Relaxed structures: Pm-3m LaMg(110) on Pm-3m SrHg(110)

2 cells of LaMg(110) on 2 of SrHg(110), with [1-1-1] along [1-11]; the film is strained by −0.4% and −0.4% in the plane and +0.3% along its normal. The learned potential PET-MAD placed the film on the substrate, for up to three pairs of terminations. DFT then relaxed up to 6 Å on each side of the interface, with the rest of the substrate held and the rest of the film rigid, and the same atoms of each slab alone.

The interface (10 Hg, 10 La, 10 Mg and 10 Sr atoms), relaxed in r2SCAN+rVV10:
40
Lattice="3.9486 5.5842 0 -3.9486 5.5842 0 0 0 38.4" pbc="T T F"
Sr -0.003 5.582 6.64
Sr 3.945 5.582 6.64
Hg 1.966 2.789 6.816
Hg 1.966 8.374 6.816
Hg -1.975 5.586 9.408
Hg 1.973 5.586 9.408
Sr 0 2.791 9.5
Sr 0 8.375 9.5
Sr 0 0 12.254
Hg -1.974 2.792 12.254
Hg 1.974 2.792 12.254
Sr 0 5.584 12.254
Hg -1.976 5.592 14.986
Hg 1.973 5.592 14.987
Sr -0.002 8.384 15.05
Sr -0.002 2.8 15.05
Sr -0.002 0.013 17.735
Sr -0.004 5.598 17.735
Hg -1.977 2.805 17.971
Hg 1.972 2.808 17.969
La -0.002 2.813 20.56
La -0.004 8.4 20.561
Mg -1.976 5.606 20.743
Mg 1.969 5.608 20.736
Mg -1.978 2.841 23.391
Mg 1.97 2.833 23.392
La -0.009 0.043 23.476
La 0 5.628 23.477
La -0.004 2.844 26.252
Mg -1.978 5.636 26.252
Mg 1.97 5.636 26.252
La -0.004 8.428 26.252
La -0.006 0.054 29.039
La -0.006 5.638 29.039
Mg -1.975 2.847 29.072
Mg 1.974 2.847 29.072
La -0.005 2.836 31.764
Mg -1.98 5.628 31.752
Mg 1.969 5.628 31.752
La -0.005 8.42 31.764

The strained slab of Pm-3m LaMg(110) alone (10 La and 10 Mg atoms), relaxed in r2SCAN+rVV10:
20
Lattice="3.9486 5.5842 0 -3.9486 5.5842 0 0 0 25.6" pbc="T T F"
La -0.003 2.833 7.298
Mg -1.962 5.657 7.26
Mg 1.946 5.662 7.26
La -0.011 8.484 7.287
La -0.008 0.057 10.033
Mg -1.994 2.834 9.999
Mg 1.979 2.834 10.003
La -0.01 5.615 10.045
La -0.007 2.854 12.807
Mg -1.981 5.646 12.807
Mg 1.968 5.646 12.807
La -0.007 8.438 12.807
La -0.008 0.064 15.595
Mg -1.977 2.857 15.627
Mg 1.971 2.857 15.627
La -0.008 5.648 15.595
La -0.008 2.846 18.319
Mg -1.982 5.638 18.307
Mg 1.966 5.638 18.307
La -0.008 8.43 18.319
